Relaxed structures: amorphous SiO2/HfO2 with an oxide layer of 75% Al and 25% Bi

Each slab has the added oxide between SiO2 below and HfO2 above. Learned potentials melted, quenched and relaxed it. DFT then relaxed only its middle, for up to 12 steps.

A slab (Al6Bi2Hf24O108Si24), relaxed in r2SCAN:
164
Lattice="10.5 0 0 0 10.5 0 0 0 29" pbc="T T F"
O 0.076 7.246 5.227
O 2.615 6.814 5.403
O 3.907 4.44 5.808
O 7.717 6.801 5.756
O 5.443 2.107 5.894
O 6.523 4.466 5.945
O 1.752 9.341 5.869
O 5.176 6.732 6.045
Si 1.427 7.761 5.979
O 3.986 0.092 6.053
Si 3.738 6.014 6.236
Si 9.23 7.217 6.156
O 6.92 10.473 6.239
O 9.103 8.836 6.342
Si 5.208 3.607 6.371
Si 6.545 5.991 6.512
Si 5.449 0.635 6.573
Si 2.524 10.424 6.801
O 1.488 1.186 7.027
Si 8.323 10.082 7.01
O 9.348 0.839 7.212
O 10.342 3.313 7.241
O 9.539 5.99 7.2
O 1.266 7.563 7.595
Si 0.108 1.765 7.721
O 3.376 6.123 7.821
O 5.057 3.62 7.987
Si 10.142 4.735 8.021
O 5.37 0.556 8.193
O 6.45 5.825 8.163
O 2.964 9.984 8.32
O 7.96 9.428 8.436
O 1.083 5.178 8.632
Si 2.001 6.512 8.592
Si 5.653 4.68 9.05
Si 4.172 0.146 9.198
O 9.086 4.446 9.222
O 0.218 1.789 9.326
O 3.579 1.498 9.88
O 6.571 3.767 10.046
O 2.307 7.104 10.048
Si 8.075 9.335 10.029
O 4.523 5.239 10.074
O 4.782 9.722 10.368
O 9.614 9.045 10.619
O 7.538 7.927 10.714
O 7.469 0.137 10.752
Si 9.414 4.757 10.767
Si 0.216 2.212 10.89
O 9.709 6.326 10.915
O 0.208 3.84 11.13
Si 3.11 1.813 11.396
Si 9.038 7.717 11.415
O 1.528 1.618 11.579
O 9.396 1.673 11.585
Si 6.833 3.698 11.648
Si 4.216 4.77 11.597
O 3.448 3.356 11.72
Si 2.482 7.254 11.658
O 8.252 4.452 11.852
Si 8.011 0.977 12.032
Si 4.394 9.73 11.951
O 3.297 8.57 12.071
O 6.923 2.191 12.209
O 3.816 0.706 12.347
O 3.312 5.942 12.252
O 1.056 7.373 12.35
O 5.634 4.537 12.377
O 9.023 7.712 13.031
O 5.614 9.452 12.962
O 8.314 0.107 13.353
Bi 0.159 6.114 13.728
Si 5.712 9.068 14.546
Al 8.677 8.456 14.681
Al 8.995 0.845 14.833
O 0.143 1.296 14.838
O 1.838 6.732 14.84
O 6.975 8.148 14.831
O 4.265 8.37 14.967
O 7.906 2.062 15.312
O 9.989 7.396 15.321
Bi 3.723 6.165 15.574
O 5.555 10.347 15.586
O 9.001 9.807 15.848
O 1.743 9.423 15.929
Al 1.081 0.621 16.058
O 2.768 1.265 16.105
O 2.761 4.156 16.131
Al 1.059 7.75 16.235
Hf 3.689 9.86 16.342
Al 6.915 2.036 16.645
Al 3.632 2.699 16.647
O 5.388 2.975 16.705
O 2.374 6.795 17.185
O 0.234 0.644 17.682
O 0.231 8.338 17.73
O 4.329 8.509 17.746
O 4.403 0.531 17.946
O 7.28 0.676 17.855
O 7.688 3.162 17.909
Hf 2.11 4.795 18.003
O 4.315 5.58 17.959
O 0.249 5.743 17.98
O 7.508 8.506 17.981
Hf 9.252 9.611 17.998
O 7.577 5.652 18.085
O 3.306 3.049 18.414
O 0.656 3.321 18.363
Hf 5.925 4.458 18.374
Hf 5.892 9.606 18.437
Hf 9.309 4.413 18.537
Hf 3.908 7.154 19.408
Hf 0.41 1.644 19.454
Hf 0.548 7.226 19.485
Hf 4.078 1.628 19.574
Hf 7.546 1.815 19.592
Hf 7.55 7.095 19.556
O 5.777 2.909 19.661
O 2.27 8.194 19.737
O 9.283 8.245 19.732
O 9.216 0.396 19.812
O 5.737 8.162 19.836
O 9.232 2.934 19.922
O 2.306 5.616 19.882
O 2.226 0.869 19.975
O 5.853 5.633 20.026
O 5.851 0.394 20.057
O 9.244 5.691 20.057
O 0.523 1.599 21.672
O 4.014 1.599 21.672
O 7.52 1.594 21.669
O 0.526 6.846 21.653
O 4.01 6.847 21.654
O 7.52 6.84 21.651
O 7.522 9.567 21.848
O 0.522 4.317 21.865
O 4.021 4.318 21.865
O 7.521 4.312 21.855
O 0.524 9.571 21.855
O 4.02 9.571 21.855
Hf 5.772 0.184 22.147
Hf 9.273 0.184 22.148
Hf 2.271 5.434 22.143
Hf 5.772 5.428 22.139
Hf 9.271 5.428 22.139
Hf 2.272 0.19 22.152
Hf 0.523 8.094 23.239
Hf 4.02 8.096 23.24
Hf 7.522 8.093 23.234
Hf 0.521 2.847 23.259
Hf 4.021 2.848 23.258
Hf 7.521 2.845 23.255
O 5.772 1.549 23.625
O 9.271 1.547 23.627
O 2.271 1.552 23.634
O 2.27 6.801 23.618
O 5.77 6.8 23.605
O 9.273 6.797 23.607
O 2.271 3.996 23.678
O 5.775 3.994 23.677
O 9.268 3.992 23.676
O 2.272 9.244 23.671
O 5.774 9.24 23.666
O 9.27 9.237 23.665

A slab (Al6Bi2Hf24O108Si24), relaxed in r2SCAN:
164
Lattice="10.5 0 0 0 10.5 0 0 0 29" pbc="T T F"
O 3.533 9.895 5.316
O 1.272 0.677 5.405
O 3.287 2.171 5.372
O 3.229 7.18 5.665
O 9.991 2.781 5.759
Si 2.821 0.724 5.919
O 2.45 4.68 5.882
O 9.232 0.253 6.108
O 5.011 3.895 6.059
Si 0.002 1.269 6.166
O 7.404 2.807 6.215
Si 3.462 3.5 6.279
Si 3.416 8.642 6.346
Si 2.376 6.126 6.577
Si 8.826 3.444 6.686
O 0.836 6.633 6.739
O 8.62 5.064 6.785
Si 6.089 3.212 7.063
O 1.993 8.897 7.142
O 7.237 9.408 7.233
O 4.726 8.61 7.279
Si 8.752 9.887 7.407
O 3.221 0.674 7.525
O 6.768 6.92 7.479
O 9.786 8.64 7.58
O 0.48 1.343 7.725
Si 0.744 7.982 7.669
O 5.498 1.942 7.885
O 3.233 3.182 7.878
Si 7.53 5.58 7.901
Si 6.188 8.374 7.897
O 6.457 4.384 8.114
O 3.021 6.167 8.091
O 9.069 2.975 8.229
Si 3.953 1.817 8.427
O 8.807 0.345 8.727
Si 9.789 1.639 8.786
O 1.19 7.619 9.208
O 8.214 5.847 9.351
Si 2.521 6.731 9.547
O 6.32 8.653 9.495
O 3.792 1.658 9.992
O 3.794 7.521 10.22
O 10.036 1.549 10.372
O 2.111 5.584 10.597
Si 7.587 5.763 10.841
O 5.985 6.103 10.766
Si 6.624 9.486 10.849
O 5.707 0.281 10.937
O 8.16 9.883 11.099
Si 4.735 1.495 11.292
Si 4.9 7.126 11.356
Si 9.136 0.706 11.483
O 7.751 4.293 11.466
O 5.644 2.79 11.597
O 8.341 6.808 11.797
O 0.163 4.205 11.877
Si 1.691 4.693 11.867
O 8.04 1.751 12.015
O 2.811 3.539 12.024
O 5.834 8.466 11.967
Si 7.117 3.035 12.215
O 10.173 0.235 12.578
O 3.809 1.203 12.588
O 4.155 6.673 12.686
O 1.452 8.421 12.933
Si 2.972 2.468 13.242
O 1.588 5.48 13.371
Si 8.393 7.019 13.437
Al 0.03 9.299 13.432
Al 10.328 4.672 13.528
O 1.508 2.049 13.737
O 9.071 8.439 13.691
O 7.069 3.251 13.826
Hf 2.623 7.305 13.871
Al 5.848 8.301 13.937
O 6.889 6.948 14.015
O 9.305 5.893 14.119
O 3.847 3.062 14.458
O 9.677 3.354 14.524
O 4.207 8.588 14.541
O 6.599 9.627 14.839
Si 8.169 2.863 14.95
O 0.329 9.812 15.145
O 8.385 1.258 15.189
Bi 0.459 1.466 15.436
Bi 4.756 0.14 15.62
O 1.796 7.628 15.71
Al 7.844 10.232 16.016
O 2.607 1.317 16.189
Hf 3.241 3.42 16.327
O 2.671 5.253 16.28
O 7.677 3.505 16.371
Hf 0.265 8.479 16.718
O 8.62 8.738 16.692
O 6.589 0.515 17.068
Al 2.715 6.79 17.051
O 4.761 2.984 17.415
O 4.327 7.101 17.532
O 9.113 0.464 17.635
O 9.633 6.684 17.655
O 4.111 10.226 17.667
Hf 8.374 4.948 17.831
O 1.943 2.931 17.916
O 9.657 3.321 17.852
O 1.041 10 17.861
Hf 7.836 1.952 18.074
Hf 2.541 0.975 18.22
O 1.531 7.481 18.178
Al 8.124 7.976 18.249
O 7.11 6.483 18.306
O 7.071 3.832 18.842
O 6.702 8.79 18.998
Hf 5.259 6.981 19.184
Hf 5.405 10.254 19.244
Hf 10.149 0.022 19.301
Hf 5.223 3.26 19.326
Hf 0.459 3.295 19.356
Hf 0.288 6.545 19.427
O 6.457 1.49 19.476
O 1.434 5.013 19.562
O 9.41 8.529 19.556
O 1.144 1.342 19.664
O 3.915 1.528 19.72
O 4.465 5.113 19.714
O 9.316 5.089 19.738
O 9.111 1.69 19.832
O 4.195 8.625 19.861
O 5.209 3.327 21.435
O 5.21 6.828 21.431
O 5.208 10.329 21.434
O 10.46 10.32 21.448
O 10.462 3.321 21.451
O 10.461 6.824 21.451
O 2.684 3.327 21.633
O 7.936 3.33 21.639
O 2.681 6.827 21.628
O 7.938 6.831 21.64
O 2.681 10.324 21.63
O 7.934 10.333 21.641
Hf 3.801 1.576 21.916
Hf 9.052 1.579 21.935
Hf 3.8 5.079 21.915
Hf 9.053 5.079 21.935
Hf 3.8 8.576 21.913
Hf 9.052 8.582 21.934
Hf 1.221 3.323 23.03
Hf 6.462 3.33 23.022
Hf 1.22 6.824 23.03
Hf 6.462 6.831 23.02
Hf 1.22 10.322 23.028
Hf 6.46 10.332 23.023
O 2.371 1.573 23.447
O 5.171 1.583 23.391
O 10.429 1.573 23.404
O 2.367 5.078 23.447
O 5.169 5.084 23.389
O 10.425 5.072 23.408
O 2.369 8.571 23.448
O 5.169 8.581 23.387
O 10.425 8.58 23.407
O 7.612 1.583 23.457
O 7.609 5.081 23.452
O 7.609 8.583 23.453

A slab (Al6Bi2Hf24O108Si24), relaxed in r2SCAN:
164
Lattice="10.5 0 0 0 10.5 0 0 0 29" pbc="T T F"
O 6.418 1.572 5.439
O 4.098 6.416 5.441
O 6.151 4.342 5.465
O 1.29 6.825 5.485
O 8.534 3.008 5.612
O 9.166 7.465 5.585
O 7.341 9.453 5.746
O 0.769 2.7 6.011
Si 6.956 3.012 6.009
O 6.619 6.899 6.017
O 4.811 10.078 6.005
O 10.021 4.987 6.074
Si 5.498 5.743 6.073
Si 6.309 0.128 6.199
Si 10.364 6.546 6.215
Si 2.75 7.057 6.18
Si 7.791 7.989 6.299
Si 9.867 3.431 6.42
O 2.774 8.665 6.41
O 2.642 0.963 6.469
Si 3.431 10.082 6.833
Si 2.055 2.389 6.968
O 3.116 3.634 6.988
O 6.863 2.955 7.642
O 5.06 5.32 7.579
O 2.64 6.227 7.573
O 6.517 0.387 7.784
O 10.346 6.828 7.826
Si 3.524 4.917 7.932
O 8.091 8.083 7.907
O 9.66 3.035 7.995
O 3.594 10.123 8.44
O 1.585 2.335 8.526
Si 6.589 1.735 8.669
Si 9.029 7.041 8.746
O 8.13 5.674 8.92
O 5.135 2.185 9.301
Si 0.218 2.822 9.26
O 3.371 4.675 9.499
O 7.43 1.402 9.994
Si 3.932 10.007 10.024
O 0.278 4.229 10.101
O 9.542 7.505 10.141
O 5.886 4.845 10.152
O 5.551 9.797 10.219
Si 7.245 5.575 10.269
O 10.454 1.681 10.375
O 8.232 9.673 10.37
O 3.387 0.912 10.672
Si 4.592 1.957 10.814
Si 4.331 4.795 10.779
Si 6.89 0.067 10.919
O 3.078 8.942 10.898
Si 9.459 8.884 10.989
O 0.499 9.375 11.065
O 4.239 3.358 11.53
Si 0.302 4.474 11.745
O 7.53 6.193 11.681
O 5.679 1.24 11.772
O 4.111 5.98 11.773
Si 1.793 8.805 11.884
Si 0.01 1.741 12.021
O 9.944 5.77 12.146
O 1.776 4.607 12.313
O 9.935 3.237 12.372
O 1.645 7.317 12.365
O 9.01 8.262 12.446
O 7.134 10.15 12.507
O 9.605 0.581 12.595
O 1.443 1.692 12.746
Si 8.78 6.662 12.745
Al 2.678 6.026 12.814
O 1.791 9.563 13.399
Al 8.549 10.183 13.569
Hf 5.714 0.574 13.863
O 5.336 9.01 13.85
Al 2.076 0.745 14.027
O 6.036 2.727 13.997
O 3.75 1.147 14.2
Bi 4.09 3.478 14.281
O 8.521 6.496 14.3
O 3.264 5.794 14.414
O 7.653 0.742 14.682
O 9.467 9.23 14.702
Al 0.728 9.173 14.845
Bi 7.812 2.696 15.43
Si 5.571 8.703 15.391
O 1.085 0.31 15.518
O 0.612 7.697 15.722
Hf 8.955 7.671 15.958
O 6.98 8.122 15.998
O 5.47 10.257 15.955
O 4.717 4.441 16.071
Al 3.769 6.007 16.085
O 4.596 7.598 16.107
O 6.239 2.249 16.635
O 2.37 6.132 17.154
O 9.223 1.895 17.302
O 9.14 9.295 17.414
O 9.776 6.461 17.465
Al 1.026 7.289 17.484
Hf 0.06 0.3 17.568
O 3.951 2.261 17.69
O 1.187 9.107 17.769
O 3.992 9.391 17.835
Hf 5.269 0.642 17.886
Hf 5.485 3.784 17.935
O 4.778 5.827 18.024
Hf 5.399 7.812 18.145
O 7.439 4.326 18.229
O 6.448 9.626 18.644
O 7.229 7.212 18.777
O 1.512 0.824 18.88
O 6.448 1.979 19.033
Hf 8.357 2.42 19.11
O 1.841 4.082 19.091
Hf 8.689 5.806 19.105
Hf 2.966 5.712 19.175
O 1.739 7.324 19.249
Hf 8.277 9.097 19.239
Hf 2.641 9.312 19.235
Hf 2.778 2.372 19.307
O 9.296 0.478 19.524
O 4.063 0.565 19.718
O 4.356 3.95 19.703
O 9.471 4.023 19.741
O 4.231 7.661 19.741
O 9.505 7.58 19.801
O 3.034 2.295 21.357
O 8.284 2.295 21.36
O 3.034 5.797 21.358
O 8.284 5.796 21.36
O 3.035 9.295 21.357
O 8.284 9.293 21.359
O 0.311 2.292 21.56
O 5.563 2.294 21.555
O 0.312 5.792 21.558
O 5.563 5.793 21.554
O 0.312 9.293 21.557
O 5.562 9.295 21.554
Hf 4.451 0.545 21.842
Hf 9.701 0.54 21.844
Hf 4.451 4.045 21.84
Hf 9.7 4.041 21.846
Hf 4.45 7.544 21.84
Hf 9.7 7.542 21.845
Hf 1.787 2.292 22.945
Hf 7.036 2.293 22.945
Hf 1.788 5.791 22.945
Hf 7.037 5.793 22.945
Hf 1.788 9.29 22.944
Hf 7.036 9.293 22.944
O 3.084 0.543 23.314
O 8.333 0.542 23.317
O 3.083 4.044 23.313
O 8.332 4.045 23.318
O 3.084 7.544 23.316
O 8.333 7.544 23.319
O 0.642 0.541 23.37
O 5.891 0.544 23.367
O 0.642 4.042 23.372
O 5.891 4.045 23.368
O 0.644 7.542 23.369
O 5.892 7.544 23.366

A slab (Al6Bi2Hf24O108Si24), relaxed in r2SCAN:
164
Lattice="10.5 0 0 0 10.5 0 0 0 29" pbc="T T F"
O 2.559 4.74 5.333
O 4.433 6.752 5.347
O 5.259 4.156 5.403
O 10.474 4.151 5.67
Si 4.066 5.213 5.781
O 2.59 8.597 5.78
O 5.133 9.379 5.843
O 5.955 1.586 5.888
O 7.864 3.404 6.081
O 10.284 9.016 6.058
Si 4.122 8.143 6.186
Si 6.244 3.152 6.268
Si 1.242 4.993 6.285
O 0.971 6.608 6.316
O 7.634 10.082 6.344
Si 6.064 0.06 6.502
Si 1.165 8.214 6.488
Si 9.262 3.897 6.745
Si 8.955 9.348 6.984
O 3.843 5.244 7.38
O 9.126 5.378 7.387
O 8.441 7.936 7.558
O 5.896 3.523 7.813
O 1.379 4.453 7.837
O 4.256 7.725 7.785
O 5.434 0.229 8.001
O 9.848 2.943 7.96
O 1.408 8.662 8.021
O 6.817 6.023 8.161
Si 8.358 6.497 8.237
O 9.446 10.3 8.198
Si 3.867 6.323 8.574
Si 0.545 3.571 8.934
Si 6.134 4.733 8.875
O 2.527 6.592 9.351
Si 5.888 0.014 9.547
O 1.642 2.642 9.527
Si 1.586 7.891 9.466
O 4.888 5.524 9.592
O 7.18 9.545 9.64
Si 9.518 0.276 9.773
O 8.549 6.563 9.839
O 7.133 3.982 9.944
O 8.686 1.642 9.952
O 6.126 1.539 10.052
O 10.373 4.552 10.055
O 0.303 7.215 10.16
O 0.529 0.54 10.286
Si 7.377 2.45 10.507
O 2.174 8.873 10.58
Si 9.892 5.969 10.665
O 4.898 9.832 10.673
O 3.127 1.16 10.793
Si 1.608 1.661 10.796
O 9.199 9.658 11.073
Bi 7.516 8.213 11.311
Si 4.077 0.287 11.752
O 1.231 2.41 12.132
O 7.517 2.525 12.09
O 9.335 5.973 12.132
Si 2.144 8.743 12.205
O 5.048 1.102 12.693
O 2.803 7.357 12.663
O 3.092 9.938 12.723
O 0.64 8.903 12.775
Si 9.727 9.694 12.75
Al 6.373 1.988 13.307
O 8.522 8.703 13.261
O 9.765 0.639 13.371
Al 1.485 2.992 13.725
O 4.334 5.584 13.701
Bi 8.656 4.368 13.785
O 5.851 3.494 13.982
O 0.339 4.312 13.985
Si 3.402 6.856 14.106
O 3.203 3.131 14.262
O 7.195 0.978 14.439
Si 4.49 4.168 14.483
O 1.21 1.732 14.946
O 8.945 6.172 14.902
O 4.13 8.029 14.92
O 2.183 6.351 14.97
Hf 9.805 1.153 15.392
O 8.845 2.891 15.532
Hf 0.458 5.785 15.532
Hf 8.467 8.086 15.576
O 9.726 9.629 15.639
O 6.749 9.222 15.679
Si 6.594 0.324 15.784
Hf 3.062 1.435 15.897
O 4.97 0.609 15.991
O 4.525 4.39 16.061
O 2.493 10.084 16.368
O 10.454 7.503 16.483
Hf 4.195 8.721 16.792
O 7.584 1.001 16.94
O 0.586 4.498 16.889
O 7.448 4.627 16.854
Al 7.894 2.893 17.158
Hf 0.76 9.203 17.188
O 0.095 0.765 17.294
O 7.778 7.533 17.324
O 5.055 7.08 17.442
O 2.854 2.28 17.556
Hf 5.444 4.638 17.783
O 2.498 7.964 17.785
Al 7.997 5.906 17.902
O 6.233 2.775 18.097
O 9.288 2.976 18.36
Al 10.401 4.39 18.512
O 5.521 9.68 18.464
O 9.524 5.928 18.697
O 10.127 9.31 18.865
O 3.823 4.7 18.96
O 6.622 5.752 18.972
Hf 6.134 7.734 19.137
Hf 6.043 1.044 19.242
Hf 9.821 1.01 19.203
Hf 2.685 2.989 19.386
O 1.393 4.597 19.421
Hf 2.631 6.413 19.375
Al 9.719 7.608 19.569
O 7.912 1.303 19.812
O 0.95 1.95 19.852
O 4.415 1.999 19.91
O 0.929 7.307 19.933
O 8.001 7.806 19.944
O 4.333 7.353 19.953
O 2.68 0.693 21.558
O 6.178 0.694 21.557
O 9.682 0.694 21.558
O 2.679 5.944 21.556
O 6.18 5.945 21.556
O 9.681 5.944 21.555
O 2.68 3.219 21.75
O 9.677 3.22 21.749
O 2.679 8.471 21.748
O 9.679 8.47 21.749
O 6.18 3.22 21.752
O 6.18 8.471 21.751
Hf 0.928 2.105 22.039
Hf 4.429 2.104 22.04
Hf 7.928 2.105 22.041
Hf 0.928 7.355 22.038
Hf 4.429 7.356 22.038
Hf 7.929 7.356 22.039
Hf 2.68 4.69 23.139
Hf 6.18 4.691 23.139
Hf 9.679 4.691 23.139
Hf 2.68 9.94 23.14
Hf 6.18 9.941 23.141
Hf 9.681 9.94 23.141
O 0.93 0.735 23.515
O 4.429 0.735 23.516
O 7.929 0.733 23.515
O 0.928 5.985 23.512
O 4.428 5.985 23.512
O 7.931 5.984 23.512
O 0.929 3.544 23.562
O 4.429 3.544 23.565
O 7.929 3.543 23.568
O 0.93 8.793 23.564
O 4.428 8.793 23.564
O 7.93 8.792 23.566

A slab (Al6Bi2Hf24O108Si24), relaxed in r2SCAN:
164
Lattice="10.5 0 0 0 10.5 0 0 0 29" pbc="T T F"
O 8.712 0.802 5.391
O 0.924 1.578 5.505
O 3.072 6.178 5.546
O 3.571 0.845 5.558
O 9.361 3.34 5.633
O 2.744 3.464 5.646
O 8.337 8.736 5.832
O 6.132 10.405 5.789
Si 9.87 1.815 5.97
O 0.664 5.128 5.954
O 8.807 6.131 6.042
O 4.128 8.732 6.016
Si 2.43 1.911 6.075
Si 7.721 10.218 6.134
Si 2.249 4.91 6.195
Si 4.583 10.281 6.316
Si 9.651 4.77 6.376
Si 3.612 7.319 6.603
Si 8.448 7.494 6.872
O 4.711 6.505 7.481
O 9.931 1.533 7.574
O 7.008 7.413 7.566
O 2.352 7.602 7.612
O 2.51 1.845 7.702
O 7.852 10.403 7.747
O 2.392 4.998 7.82
O 4.439 0.126 7.919
O 9.295 4.494 7.949
O 7.606 2.42 8.243
O 9.434 7.773 8.15
O 6.715 4.896 8.331
Si 6.062 6.389 8.341
Si 8.604 1.15 8.428
Si 3.667 1.329 8.72
Si 7.96 3.932 8.701
Si 2.115 6.365 8.651
O 4.771 2.489 9.096
O 0.709 6.551 9.424
Si 10.176 7.786 9.541
O 0.31 9.274 9.818
O 9.001 0.778 9.931
O 3.198 6.643 9.852
O 5.969 6.699 9.919
O 2.983 0.597 9.963
O 8.153 3.894 10.339
Si 10.21 0.004 10.721
Si 4.568 2.865 10.704
O 9.044 7.54 10.68
O 4.512 8.922 10.755
O 5.168 4.317 10.914
O 2.96 2.862 11.074
Si 3.671 7.587 11.093
O 0.771 1.115 11.173
Bi 6.188 10.049 11.153
Si 2.375 1.325 11.294
Si 5.718 5.788 11.261
O 5.236 1.655 11.596
Si 8.103 4.317 11.947
O 2.383 8.017 11.969
O 9.445 9.811 11.963
O 7.074 5.597 12.072
O 4.586 6.617 12.059
Si 8.893 8.275 12.112
O 9.509 4.844 12.445
O 2.969 0.745 12.635
O 7.36 8.466 12.612
O 7.447 3.155 12.927
O 9.72 7.512 13.225
O 5.916 10.339 13.242
Al 4.554 1.005 13.356
Si 2.026 7.7 13.503
O 1.437 6.202 13.677
Al 10.192 5.755 13.761
O 1.121 8.941 14.069
Al 7.042 9.312 14.211
O 5.164 2.407 14.335
Si 6.784 2.866 14.418
O 3.213 7.774 14.648
O 3.871 0.314 14.91
O 10.352 1.581 14.873
O 10.348 4.312 14.882
Al 10.089 8.37 14.938
O 8.741 9.615 14.867
O 2.191 3.082 15.129
O 7.551 1.647 15.171
Si 0.584 2.921 15.334
O 6.712 4.237 15.279
Bi 3.184 5.528 15.446
O 9.709 6.631 15.365
Al 8.998 0.76 15.614
O 6.287 8.698 15.631
Hf 2.529 9.552 15.691
Hf 3.695 1.973 16.081
O 0.639 8.836 16.422
O 1.958 0.848 16.564
Hf 10.167 5.293 16.79
O 1.621 5.654 16.769
O 4.825 6.402 16.75
O 0.232 3.137 16.962
O 4.397 3.766 17.046
Hf 6.256 4.887 17.102
Hf 5.624 8.207 17.336
O 3.683 9.037 17.278
O 9.373 0.476 17.396
O 8.359 4.362 17.501
O 4.466 1.002 17.594
O 9.756 7.001 17.936
O 6.855 6.624 18.086
Hf 0.747 1.582 18.169
Hf 0.617 8.5 18.369
O 7.133 9.07 18.629
O 2.329 2.608 18.676
O 6.201 3.975 18.914
O 1.577 10.282 18.938
O 1.92 7.308 18.977
Hf 4.093 3.454 19.113
Hf 3.604 10.492 19.069
Hf 8.31 0.108 19.16
O 7.232 1.645 19.225
Hf 8.114 3.446 19.311
Hf 8.348 7.099 19.3
O 9.805 1.867 19.674
O 4.119 5.419 19.746
Al 3.415 7.029 19.697
O 4.357 8.605 19.713
O 9.142 5.283 19.846
O 9.597 8.829 19.763
O 4.476 1.671 19.931
O 3.139 3.527 21.445
O 8.393 3.546 21.444
O 8.396 7.045 21.443
O 3.138 0.04 21.453
O 8.39 0.034 21.452
O 3.144 7.017 21.45
O 5.663 0.037 21.648
O 0.416 3.539 21.646
O 5.668 3.536 21.632
O 0.423 7.039 21.643
O 5.669 7.033 21.634
O 0.417 0.036 21.658
Hf 4.547 1.788 21.934
Hf 9.804 1.789 21.936
Hf 4.548 5.283 21.928
Hf 9.803 5.291 21.93
Hf 4.555 8.782 21.932
Hf 9.803 8.786 21.941
Hf 1.888 0.034 23.042
Hf 7.135 0.038 23.032
Hf 1.887 3.535 23.033
Hf 7.132 3.541 23.024
Hf 1.887 7.03 23.035
Hf 7.137 7.036 23.024
O 3.178 1.788 23.41
O 8.423 1.795 23.398
O 3.177 5.274 23.404
O 8.424 5.295 23.395
O 3.179 8.778 23.398
O 8.427 8.787 23.408
O 0.737 1.789 23.467
O 5.985 1.794 23.457
O 0.734 5.289 23.462
O 5.982 5.287 23.454
O 0.739 8.781 23.472
O 5.988 8.784 23.456

A slab (Al6Bi2Hf24O108Si24), relaxed in r2SCAN:
164
Lattice="10.5 0 0 0 10.5 0 0 0 29" pbc="T T F"
O 4.519 5.859 5.33
O 4.384 8.617 5.432
O 6.736 7.377 5.469
O 4.951 3.143 5.665
O 8.844 5.83 5.808
O 5.227 0.574 5.867
Si 5.155 7.275 5.853
O 8.979 3.137 6.006
O 2.621 10.382 6.119
O 0.638 4.596 6.264
Si 4.517 4.554 6.321
Si 4.161 9.939 6.339
Si 8.043 7.101 6.404
O 8.569 0.456 6.513
Si 9.541 4.578 6.523
O 9.036 8.365 6.466
O 1.422 2.11 6.574
Si 5.426 1.963 6.682
Si 8.461 1.982 7.028
O 3.075 4.313 7.015
Si 1.624 3.633 7.128
Si 1.598 0.597 7.155
O 6.899 2.22 7.247
Si 9.264 9.726 7.303
O 0.322 10.137 7.347
O 5.689 4.797 7.428
O 5.017 7.252 7.48
O 7.51 6.721 7.902
O 4.508 1.939 8.036
O 4.37 9.854 7.978
O 9.303 4.631 8.157
Si 6.006 6.187 8.201
O 9.339 2.092 8.41
O 2.257 0.732 8.633
O 1.1 3.578 8.681
Si 3.866 0.668 8.819
O 8.564 9.489 8.77
Si 10.008 3.449 9.042
O 5.936 6.078 9.801
O 4.172 0.803 10.379
Si 8.652 9.702 10.364
O 9.57 3.272 10.577
O 9.288 0.626 10.818
O 7.067 9.579 10.763
O 8.412 6.269 11.014
O 9.516 8.589 11.126
Si 6.816 6.089 11.177
Si 9.512 2.005 11.622
O 6.511 4.689 11.918
Si 9.452 7.159 11.94
Si 4.366 0.543 11.95
Si 6.272 8.96 12.021
O 0.463 6.682 12.149
O 6.242 7.359 12.053
O 4.753 9.481 12.116
O 5.647 1.433 12.464
O 0.395 2.205 12.461
O 3.102 1.012 12.832
O 8.311 1.988 12.785
Bi 5.001 3.763 12.932
O 9.482 4.389 13.092
O 7.084 9.662 13.31
O 8.739 7.398 13.374
Si 0.276 3.467 13.519
Al 1.41 6.178 13.497
Al 6.996 1.031 13.576
O 1.552 4.422 13.638
O 3.096 6.681 13.616
Al 8.378 3.459 14.062
O 6.579 3.131 14.238
Al 8.161 8.646 14.355
Si 2.94 0.834 14.476
O 5.256 5.372 14.476
O 1.985 10.056 14.73
O 9.994 2.783 14.839
Si 3.981 6.336 14.889
O 4.456 0.504 14.986
O 9.45 9.621 15.037
O 0.824 6.977 15.065
O 2.328 2.121 15.209
O 7.296 0.874 15.323
O 4.725 7.614 15.592
O 8.19 4.338 15.695
Hf 0.805 8.88 15.666
O 7.288 8.347 15.879
O 4.543 3.163 16.001
O 3.149 5.44 15.997
Hf 6.213 4.349 16.061
Al 2.776 3.441 16.326
Hf 5.49 1.317 16.459
O 1.095 4.175 16.484
Si 6.017 7.622 16.573
Hf 9.738 3.605 16.782
Hf 8.476 10.381 16.811
Hf 1.356 6.153 16.971
O 6.28 6.072 17.11
O 1.986 8.165 17.203
O 9.416 1.573 17.298
O 10.052 8.982 17.328
O 6.478 2.964 17.535
O 9.949 5.841 17.636
O 6.706 0.119 17.654
O 4.281 0.904 17.953
O 5.696 8.184 18.051
O 2.647 3.127 18.163
O 2.505 6.196 18.64
O 0.841 0.241 18.82
O 9.459 3.565 18.771
Si 10.446 9.371 18.883
Al 2.64 8.003 19.033
O 8.99 10.104 19.161
Hf 2.647 1.182 19.3
O 3.181 9.703 19.309
Bi 5.417 9.934 19.337
Hf 9.629 1.632 19.449
Hf 6.008 6.462 19.445
Hf 6.09 3.241 19.482
O 4.722 4.816 19.505
O 7.322 4.806 19.543
Hf 9.339 5.495 19.552
Hf 2.551 4.467 19.742
O 0.781 8.207 19.69
O 7.842 7.227 19.943
O 0.711 5.026 20.041
O 4.302 7.563 20.014
O 7.715 2.125 20.061
O 1.003 2.334 20.081
O 4.265 2.298 20.107
O 2.563 6.189 21.632
O 6.056 6.184 21.636
O 9.555 6.186 21.633
O 2.566 0.933 21.657
O 6.059 0.931 21.658
O 9.553 0.93 21.659
O 2.563 3.459 21.842
O 9.559 3.456 21.848
O 2.565 8.716 21.83
O 6.068 8.714 21.833
O 9.563 8.714 21.831
O 6.058 3.457 21.853
Hf 0.811 2.345 22.14
Hf 4.31 2.341 22.144
Hf 7.808 2.343 22.146
Hf 0.814 7.599 22.111
Hf 4.315 7.597 22.112
Hf 7.813 7.596 22.115
Hf 2.562 4.937 23.221
Hf 6.059 4.937 23.228
Hf 9.56 4.937 23.223
Hf 2.566 10.175 23.235
Hf 6.066 10.175 23.237
Hf 9.563 10.175 23.236
O 0.812 0.97 23.61
O 4.312 0.969 23.619
O 7.808 0.971 23.62
O 0.81 6.229 23.582
O 4.308 6.229 23.59
O 7.808 6.229 23.591
O 0.815 9.027 23.649
O 4.316 9.025 23.649
O 0.813 3.789 23.657
O 4.307 3.787 23.665
O 7.811 3.79 23.663
O 7.817 9.026 23.654
